Relaxed structures: Au(111) on ZnGa2O4(001) (spinel structure)

The metal film is strained to fit the substrate, and the learned potential PET-MAD placed it. DFT then relaxed the substrate's upper half and the film's two nearest planes, with the rest of the film rigid.

The substrate's slab alone (32 Ga, 64 O and 16 Zn atoms), relaxed in r2SCAN+rVV10:
112
Lattice="5.8736 5.8736 0 -11.7472 11.7472 0 0 0 27.7558" pbc="T T F"
O 2.925 5.505 5.52
Zn 2.903 7.26 5.5
O -2.948 11.378 5.52
Zn -2.971 13.133 5.5
O -0.064 3.116 5.792
O 0.06 5.662 5.837
O -5.938 8.989 5.792
O 0.049 8.982 5.816
O -5.813 11.536 5.837
O -0.075 11.529 5.812
O -5.825 14.856 5.816
O -5.949 17.402 5.812
O -2.947 3.091 5.965
O 2.936 3.104 6.032
Ga 1.412 4.307 5.982
Ga -1.386 4.456 6.042
O -2.939 5.584 6.001
O -8.821 8.965 5.965
O -2.938 8.977 6.032
Ga -4.461 10.181 5.982
Ga -1.425 10.181 5.978
Ga -7.26 10.33 6.042
Ga 1.374 10.328 6.044
O -8.813 11.458 6.001
Ga -7.298 16.054 5.978
Ga -4.499 16.202 6.044
Zn -0.024 1.449 6.78
Zn -5.898 7.323 6.78
Zn -0.017 7.323 6.826
Zn -5.89 13.197 6.826
O 1.624 4.416 7.949
Ga -2.933 5.865 7.937
Ga -2.932 8.774 7.93
O -4.25 10.29 7.949
Ga -8.807 11.738 7.937
Ga -8.805 14.648 7.93
O -4.261 4.379 7.982
O -1.622 4.367 7.987
O 4.241 4.427 7.955
O -4.289 7.319 7.998
O -7.495 10.241 7.987
O -10.135 10.252 7.982
O -1.633 10.301 7.955
O -10.163 13.192 7.998
O -1.61 7.319 8.068
O 1.628 7.296 8.074
O 4.234 7.297 8.084
Ga 2.927 8.798 8.084
O -7.484 13.192 8.068
O -4.246 13.169 8.074
O -1.64 13.171 8.084
Ga -2.947 14.672 8.084
Ga 2.926 5.813 8.22
Ga -2.947 11.687 8.22
Zn 0 4.405 9.057
Zn -5.874 10.279 9.057
Zn 0 10.279 9.057
Zn -5.874 16.152 9.057
Ga 1.422 1.459 9.934
Ga -4.452 7.332 9.931
O -2.962 6.035 10.04
Ga -1.462 7.332 10.003
O -2.961 8.638 10.03
O 2.921 8.67 10.042
O -8.834 11.908 10.04
Ga -7.335 13.206 10.002
O -8.833 14.512 10.028
O -2.953 14.544 10.041
O 0.002 0.151 10.135
O 0.014 2.777 10.131
O -5.871 6.025 10.137
O -0.019 6.021 10.135
O 2.921 5.989 10.111
O -5.859 8.651 10.132
O -0.031 8.654 10.13
O -5.893 11.895 10.136
O -2.952 11.863 10.111
O -5.904 14.528 10.131
Ga 1.472 7.346 10.173
Ga 4.375 7.347 10.169
Ga -4.402 13.22 10.173
Ga -1.499 13.221 10.169
Zn -2.95 4.39 11.279
Zn 2.924 4.379 11.324
Zn -8.823 10.262 11.279
Zn -2.95 10.254 11.325
O -1.272 1.468 12.085
Ga -0.092 2.997 12.087
Ga 0.07 5.791 12.078
Ga 5.78 5.803 12.084
O -7.147 7.342 12.084
O 1.224 7.341 12.1
Ga -5.967 8.87 12.089
Ga 0.07 8.882 12.08
Ga -5.804 11.666 12.078
Ga -0.094 11.677 12.086
O -4.648 13.215 12.099
Ga -5.803 14.756 12.081
O -1.242 7.332 12.227
O -7.114 13.204 12.231
O 1.177 1.456 12.311
O 1.258 4.33 12.304
O -1.287 4.462 12.279
O -4.701 7.332 12.324
O -4.616 10.205 12.305
O -1.282 10.208 12.305
O -7.162 10.336 12.28
O 1.264 10.339 12.279
O -7.154 16.081 12.304
O -4.608 16.213 12.28
Zn -2.966 7.309 12.58
Zn -8.837 13.164 12.577

The substrate's slab alone (32 Ga, 64 O and 16 Zn atoms), relaxed in r2SCAN+rVV10:
112
Lattice="5.8736 5.8736 0 -11.7472 11.7472 0 0 0 27.7558" pbc="T T F"
O 2.925 5.505 5.52
Zn 2.903 7.26 5.5
O -2.948 11.378 5.52
Zn -2.971 13.133 5.5
O -0.064 3.116 5.792
O 0.06 5.662 5.837
O -5.938 8.989 5.792
O 0.049 8.982 5.816
O -5.813 11.536 5.837
O -0.075 11.529 5.812
O -5.825 14.856 5.816
O -5.949 17.402 5.812
O -2.947 3.091 5.965
O 2.936 3.104 6.032
Ga 1.412 4.307 5.982
Ga -1.386 4.456 6.042
O -2.939 5.584 6.001
O -8.821 8.965 5.965
O -2.938 8.977 6.032
Ga -4.461 10.181 5.982
Ga -1.425 10.181 5.978
Ga -7.26 10.33 6.042
Ga 1.374 10.328 6.044
O -8.813 11.458 6.001
Ga -7.298 16.054 5.978
Ga -4.499 16.202 6.044
Zn -0.024 1.449 6.78
Zn -5.898 7.323 6.78
Zn -0.017 7.323 6.826
Zn -5.89 13.197 6.826
O 1.624 4.416 7.949
Ga -2.933 5.865 7.937
Ga -2.932 8.774 7.93
O -4.25 10.29 7.949
Ga -8.807 11.738 7.937
Ga -8.805 14.648 7.93
O -4.261 4.379 7.982
O -1.622 4.367 7.987
O 4.241 4.427 7.955
O -4.289 7.319 7.998
O -7.495 10.241 7.987
O -10.135 10.252 7.982
O -1.633 10.301 7.955
O -10.163 13.192 7.998
O -1.61 7.319 8.068
O 1.628 7.296 8.074
O 4.234 7.297 8.084
Ga 2.927 8.798 8.084
O -7.484 13.192 8.068
O -4.246 13.169 8.074
O -1.64 13.171 8.084
Ga -2.947 14.672 8.084
Ga 2.926 5.813 8.22
Ga -2.947 11.687 8.22
Zn 0 4.405 9.057
Zn -5.874 10.279 9.057
Zn 0 10.279 9.057
Zn -5.874 16.152 9.057
Ga 1.408 1.458 9.888
Ga -4.466 7.332 9.888
O -2.983 6.033 10.035
Ga -1.482 7.332 10.025
O -2.982 8.639 10.025
O 2.913 8.669 10.041
O -8.857 11.906 10.035
Ga -7.355 13.205 10.025
O -8.856 14.512 10.025
O -2.96 14.543 10.041
O -0.027 6.018 10.128
O 2.913 5.989 10.11
O -0.038 8.656 10.123
O -5.9 11.892 10.128
O -2.96 11.863 10.11
O -5.912 14.53 10.123
O 0.011 0.156 10.162
O 0.023 2.772 10.156
O -5.862 6.029 10.162
Ga 1.459 7.345 10.172
Ga 4.369 7.347 10.179
O -5.851 8.645 10.156
Ga -4.414 13.219 10.172
Ga -1.505 13.22 10.179
Zn -2.956 4.388 11.283
Zn 2.917 4.381 11.328
Zn -8.829 10.262 11.283
Zn -2.956 10.255 11.328
O -1.302 1.468 12.076
Ga -0.098 2.98 12.132
Ga 0.049 5.779 12.065
Ga 5.775 5.818 12.128
O -7.176 7.341 12.076
O -1.316 7.332 12.142
O 1.178 7.34 12.107
Ga -5.971 8.853 12.132
Ga 0.05 8.893 12.067
Ga -5.824 11.653 12.065
Ga -0.098 11.692 12.128
O -7.19 13.205 12.142
O -4.695 13.213 12.107
Ga -5.823 14.766 12.067
O 1.25 4.33 12.296
O -1.296 4.454 12.293
O -4.623 10.203 12.296
O -1.29 10.215 12.316
O -7.17 10.327 12.293
O 1.257 10.339 12.272
O -7.163 16.088 12.316
O -4.616 16.213 12.272
O 1.097 1.456 12.596
O -4.776 7.33 12.596
Zn -3.021 7.306 12.61
Zn -8.894 13.18 12.61

The strained film alone (76 Au atoms), relaxed in r2SCAN+rVV10:
76
Lattice="5.8736 5.8736 0 -11.7472 11.7472 0 0 0 27.7558" pbc="T T F"
Au 0.461 0.46 14.867
Au -0.776 2.933 14.867
Au 2.007 3.242 14.867
Au -4.794 5.097 14.867
Au -2.012 5.406 14.867
Au 0.77 5.715 14.867
Au 3.553 6.024 14.867
Au -6.031 7.57 14.867
Au -3.249 7.879 14.867
Au -0.466 8.188 14.867
Au 2.316 8.498 14.867
Au -7.267 10.043 14.867
Au -4.485 10.352 14.867
Au -1.703 10.661 14.867
Au -8.504 12.516 14.867
Au -5.722 12.825 14.867
Au -2.939 13.134 14.867
Au -6.958 15.298 14.867
Au -4.176 15.608 14.867
Au -1.035 1.256 17.241
Au -2.271 3.73 17.241
Au 0.511 4.039 17.241
Au 3.293 4.348 17.241
Au -3.508 6.203 17.241
Au -0.725 6.512 17.241
Au 2.057 6.821 17.241
Au -7.526 8.367 17.241
Au -4.744 8.676 17.241
Au -1.962 8.985 17.241
Au 0.82 9.294 17.241
Au -8.763 10.84 17.241
Au -5.981 11.149 17.241
Au -3.198 11.458 17.241
Au -0.416 11.767 17.241
Au -10 13.313 17.241
Au -7.217 13.622 17.241
Au -4.435 13.931 17.241
Au -5.671 16.404 17.241
Au 0.314 2.339 19.577
Au -3.705 4.503 19.577
Au -0.923 4.812 19.577
Au 1.859 5.121 19.577
Au 4.642 5.431 19.577
Au -4.942 6.976 19.577
Au -2.16 7.285 19.577
Au 0.623 7.595 19.577
Au 3.405 7.904 19.577
Au -8.961 9.14 19.577
Au -6.178 9.449 19.577
Au -3.396 9.758 19.577
Au -0.614 10.068 19.577
Au -10.197 11.613 19.577
Au -7.415 11.922 19.577
Au -4.633 12.232 19.577
Au -1.85 12.541 19.577
Au -8.651 14.396 19.577
Au -5.869 14.705 19.577
Au 0.211 0.587 21.944
Au -1.026 3.061 21.944
Au 1.756 3.37 21.944
Au -5.045 5.224 21.944
Au -2.263 5.534 21.944
Au 0.52 5.843 21.944
Au 3.302 6.152 21.944
Au -6.281 7.698 21.944
Au -3.499 8.007 21.944
Au -0.717 8.316 21.944
Au 2.065 8.625 21.944
Au -7.518 10.171 21.944
Au -4.736 10.48 21.944
Au -1.953 10.789 21.944
Au -8.754 12.644 21.944
Au -5.972 12.953 21.944
Au -3.19 13.262 21.944
Au -7.209 15.426 21.944
Au -4.426 15.735 21.944
